Relaxed structures: P21/c XeF4(10-2) on I-42d CuInS2(110)

2 cells of XeF4(10-2) on 2 of CuInS2(110), with [201] along [1-10]; the film is strained by −1.7% and −5.0% in the plane and +0.9% along its normal. The learned potential PET-MAD placed the film on the substrate, for up to three pairs of terminations. DFT then relaxed up to 6 Å on each side of the interface, with the rest of the substrate held and the rest of the film rigid, and the same atoms of each slab alone.

The interface (24 Cu, 96 F, 24 In, 48 S and 24 Xe atoms), relaxed in r2SCAN+rVV10:
216
Lattice="4.4591 6.3681 0 -9.0945 6.3681 0 0 0 57.6" pbc="T T F"
S 1.046 3.769 6.829
S -1.272 10.137 6.829
S -1.075 0.843 6.953
S -3.393 7.211 6.953
Cu -0.854 2.984 7.629
In -5.427 5.997 7.561
In 1.35 5.997 7.561
Cu -3.172 9.352 7.629
Cu -4.719 3.312 8.811
Cu 2.058 3.312 8.811
S -2.435 3.916 8.898
S -4.753 10.284 8.898
In -9.027 6.399 8.978
In -2.251 6.399 8.978
S -6.765 7.344 9.118
S 0.012 7.344 9.118
S -5.639 4.064 10.804
S 1.138 4.064 10.804
In -1.183 3.179 10.913
Cu -5.688 6.367 10.913
Cu 1.089 6.367 10.913
In -3.501 9.547 10.913
S -3.504 7.072 11.038
S 3.273 7.072 11.038
S -6.908 7.072 12.749
S -0.131 7.072 12.749
Cu 0 0 12.862
In -4.547 3.184 12.862
In 2.229 3.184 12.862
Cu -2.318 6.368 12.862
S -2.231 4.072 12.975
S -4.549 10.441 12.975
S -1.072 0.888 14.693
S -3.39 7.256 14.693
Cu -1.159 3.184 14.806
In -5.706 6.368 14.806
In 1.071 6.368 14.806
Cu -3.477 9.552 14.806
S 1.028 3.888 14.919
S -1.29 10.256 14.919
S -2.36 3.888 16.637
S -4.678 10.256 16.637
In 0 0 16.749
Cu -4.547 3.184 16.749
Cu 2.23 3.184 16.749
In -2.318 6.368 16.749
S -6.778 7.256 16.862
S -0.001 7.257 16.862
S -5.619 4.072 18.58
S 1.157 4.073 18.58
In -1.159 3.184 18.693
Cu -5.706 6.368 18.693
Cu 1.071 6.368 18.693
In -3.477 9.552 18.693
S -3.519 7.072 18.806
S 3.257 7.072 18.806
S -6.908 7.072 20.524
S -0.131 7.072 20.524
Cu 0 0 20.636
In -4.547 3.184 20.636
In 2.23 3.184 20.636
Cu -2.318 6.368 20.636
S -2.231 4.072 20.749
S -4.549 10.441 20.749
S -1.072 0.888 22.467
S -3.39 7.256 22.467
Cu -1.159 3.184 22.58
In -5.706 6.368 22.58
In 1.071 6.368 22.58
Cu -3.477 9.552 22.58
S 1.028 3.888 22.693
S -1.29 10.256 22.693
In -2.353 6.211 24.445
Cu 2.219 3.223 24.544
S -2.336 3.785 24.475
S -0.119 7.258 24.537
Cu -0.081 9.535 24.497
S -4.671 10.234 24.479
S -6.727 7.302 24.626
In -4.642 12.714 24.65
S -1.366 10.227 26.172
S 1.111 4.158 26.298
S 2.766 7.324 26.307
S -3.625 6.887 26.418
Cu 0.655 6.406 26.51
Cu -5.798 6.211 26.569
In -3.745 9.412 26.787
In -1.133 3.343 26.86
S -7.973 6.342 27.237
F -5.724 8.758 27.36
Cu 3.526 6.191 28.038
S -0.24 7.295 28.252
Cu -2.439 6.75 28.367
In -4.91 3.514 28.531
F -5.428 5.6 28.468
F -0.007 2.506 28.58
S -2.429 4.514 28.622
F -2.674 8.729 28.585
S -3.907 11.254 28.62
In 1.967 3.212 28.747
F 2.066 5.351 28.881
F -7.037 7.53 29.646
F -5.466 9.684 29.912
F -3.494 6.838 30.253
F 1.916 7.9 30.404
F -0.645 9.914 30.497
F 1.05 3.68 30.726
Xe -2.068 3.274 31.381
F -1.401 5.153 31.612
Xe -6.723 7.104 31.653
Xe -2.672 8.016 31.745
Xe 2.054 5.144 31.851
F 3.036 6.49 32.88
F 0.593 2.732 33.228
F -4.098 5.698 33.174
F 0.562 7.707 33.241
F -3.998 10.925 33.244
F -1.931 9.053 33.256
F -1.981 3.66 33.553
F -6.585 6.789 33.588
F -0.032 5.434 34.645
F -4.682 8.618 34.559
F -5.734 4.469 34.909
F -1.214 1.378 34.981
Xe -4.119 5.514 35.126
Xe -4.223 10.446 35.141
Xe 0.395 2.431 35.171
Xe 0.328 7.295 35.15
F -2.531 6.676 35.328
F 2.019 3.509 35.494
F -8.198 5.897 35.641
F -3.701 2.743 35.706
F -1.634 4.125 36.67
F 2.668 5.857 36.686
F -6.181 7.309 36.67
F -1.879 9.041 36.686
F 0.284 1.99 37.073
F -4.264 5.174 37.073
F 0.042 6.92 37.065
F -4.505 10.104 37.065
F -2.247 1.781 38.073
F 0.722 4.452 38.055
F -6.794 4.965 38.073
F -3.825 7.636 38.055
Xe -2.081 3.681 38.544
Xe -6.628 6.865 38.544
Xe 2.429 5.281 38.557
Xe -2.119 8.465 38.557
F -1.901 5.581 39.016
F 4.133 6.121 39.049
F -6.449 8.765 39.016
F -0.414 9.305 39.049
F 0.104 2.196 40.041
F -4.443 5.38 40.041
F 0.261 6.832 40.025
F -4.286 10.016 40.025
F -2.522 3.259 40.42
F 2.179 4.697 40.428
F -7.069 6.443 40.42
F -2.368 7.881 40.428
F -0.351 4.488 41.428
F 2.618 7.159 41.41
F -4.898 7.672 41.428
F -1.929 10.343 41.41
Xe -0.135 1.62 41.913
Xe -4.682 4.804 41.913
Xe -0.186 6.388 41.899
Xe -4.733 9.572 41.899
F 1.569 2.459 42.404
F -2.978 5.643 42.404
F -0.006 8.288 42.372
F -4.553 11.472 42.372
F -2.302 3.17 43.38
F 2 4.903 43.397
F -6.849 6.354 43.38
F -2.548 8.087 43.397
F -0.385 1.035 43.783
F -4.932 4.219 43.783
F -0.626 5.966 43.775
F -5.174 9.15 43.775
F 0.337 3.327 44.904
F -4.21 6.511 44.904
F 1.256 7.438 44.896
F -3.291 10.622 44.896
Xe -2.602 2.898 45.33
Xe 1.842 4.526 45.344
Xe -7.149 6.082 45.33
Xe -2.705 7.71 45.344
F -2.003 4.723 45.779
F 3.36 5.699 45.808
F -6.55 7.907 45.779
F -1.187 8.883 45.808
F -0.149 1.69 47.125
F -4.696 4.874 47.125
F -0.14 6.423 47.12
F -4.687 9.607 47.12
F -2.885 2.559 47.264
F 1.611 4.128 47.274
F -7.433 5.743 47.264
F -2.936 7.312 47.274
F -1.433 4.447 48.682
F 2.86 6.18 48.668
F -5.98 7.631 48.682
F -1.688 9.364 48.668
Xe -0.381 1.326 49.063
Xe -4.928 4.51 49.063
Xe -0.425 6.112 49.061
Xe -4.973 9.297 49.061
F 0.586 7.758 49.53
F -3.962 10.942 49.53
F 0.832 2.822 49.551
F -3.716 6.006 49.551
F -0.626 0.931 50.962
F -5.173 4.115 50.962
F -0.711 5.78 50.968
F -5.258 8.964 50.968

The strained slab of P21/c XeF4(10-2) alone (96 F and 24 Xe atoms), relaxed in r2SCAN+rVV10:
120
Lattice="4.4591 6.3681 0 -9.0945 6.3681 0 0 0 34.56" pbc="T T F"
F -1.544 4.712 6.588
F 2.878 6.334 6.589
F -6.108 7.898 6.59
F -1.671 9.527 6.596
F -2.878 2.723 7.947
F 1.481 4.401 7.954
F -7.442 5.913 7.951
F -3.06 7.589 7.961
Xe -1.856 4.324 8.463
Xe 2.64 5.908 8.466
Xe -6.417 7.512 8.465
Xe -1.908 9.101 8.473
F -0.651 1.061 8.898
F -5.195 4.253 8.904
F -0.827 5.942 8.894
F -5.391 9.13 8.901
F 0.68 3.142 10.304
F -3.861 6.317 10.301
F 0.677 7.883 10.292
F -3.875 11.071 10.29
F -2.144 3.972 10.385
F 2.427 5.508 10.387
F -6.705 7.161 10.387
F -2.122 8.699 10.394
F -1.073 1.541 11.748
F -5.614 4.712 11.741
F -0.214 5.683 11.729
F -4.768 8.87 11.732
Xe 0.446 2.692 12.203
Xe -4.1 5.868 12.2
Xe 0.349 7.501 12.193
Xe -4.203 10.69 12.192
F -8.101 6.141 12.647
F -3.544 2.95 12.653
F 1.961 3.848 12.655
F -2.583 7.021 12.652
F -1.636 4.418 13.723
F 2.666 6.15 13.739
F -6.184 7.602 13.723
F -1.882 9.334 13.739
F 0.281 2.283 14.126
F -4.266 5.467 14.126
F 0.039 7.213 14.118
F -4.508 10.397 14.118
F -2.249 2.074 15.126
F 0.72 4.745 15.108
F -6.796 5.258 15.126
F -3.827 7.929 15.108
Xe -2.083 3.974 15.597
Xe 2.426 5.574 15.61
Xe -6.631 7.158 15.597
Xe -2.121 8.758 15.61
F -1.904 5.874 16.069
F 4.131 6.413 16.102
F -6.451 9.058 16.069
F -0.417 9.598 16.102
F 0.102 2.489 17.094
F -4.445 5.673 17.094
F 0.259 7.124 17.078
F -4.288 10.309 17.078
F -2.524 3.552 17.473
F 2.177 4.989 17.481
F -7.071 6.736 17.473
F -2.37 8.174 17.481
F -0.353 4.781 18.481
F 2.615 7.452 18.463
F -4.901 7.965 18.481
F -1.932 10.636 18.463
Xe -0.137 1.913 18.965
Xe -4.685 5.097 18.965
Xe -0.188 6.681 18.952
Xe -4.735 9.865 18.952
F -0.008 8.581 19.424
F -4.556 11.765 19.424
F 1.567 2.752 19.457
F -2.98 5.936 19.457
F -2.305 3.463 20.433
F 1.997 5.196 20.45
F -6.852 6.647 20.433
F -2.55 8.38 20.45
F -0.387 1.328 20.836
F -4.934 4.512 20.836
F -0.629 6.259 20.828
F -5.176 9.443 20.828
F 1.254 7.731 21.949
F -3.293 10.915 21.949
F 0.335 3.62 21.957
F -4.212 6.804 21.957
Xe -2.604 3.191 22.383
Xe 1.84 4.819 22.397
Xe -7.152 6.375 22.383
Xe -2.708 8.003 22.397
F -2.006 5.015 22.832
F -6.553 8.2 22.832
F 3.358 5.992 22.861
F -1.19 9.176 22.861
F -0.151 1.983 24.177
F -4.699 5.167 24.177
F -0.142 6.715 24.173
F -4.689 9.9 24.173
F -2.888 2.852 24.317
F 1.609 4.421 24.327
F -7.435 6.036 24.317
F -2.939 7.605 24.327
F -1.435 4.739 25.735
F 2.858 6.473 25.721
F -5.982 7.923 25.735
F -1.69 9.657 25.721
Xe -0.383 1.619 26.116
Xe -4.931 4.803 26.116
Xe -0.428 6.405 26.114
Xe -4.975 9.589 26.114
F 0.829 3.115 26.604
F -3.718 6.299 26.604
F 0.583 8.051 26.583
F -3.964 11.235 26.583
F -0.628 1.224 28.015
F -5.175 4.407 28.015
F -0.713 6.072 28.021
F -5.261 9.257 28.021
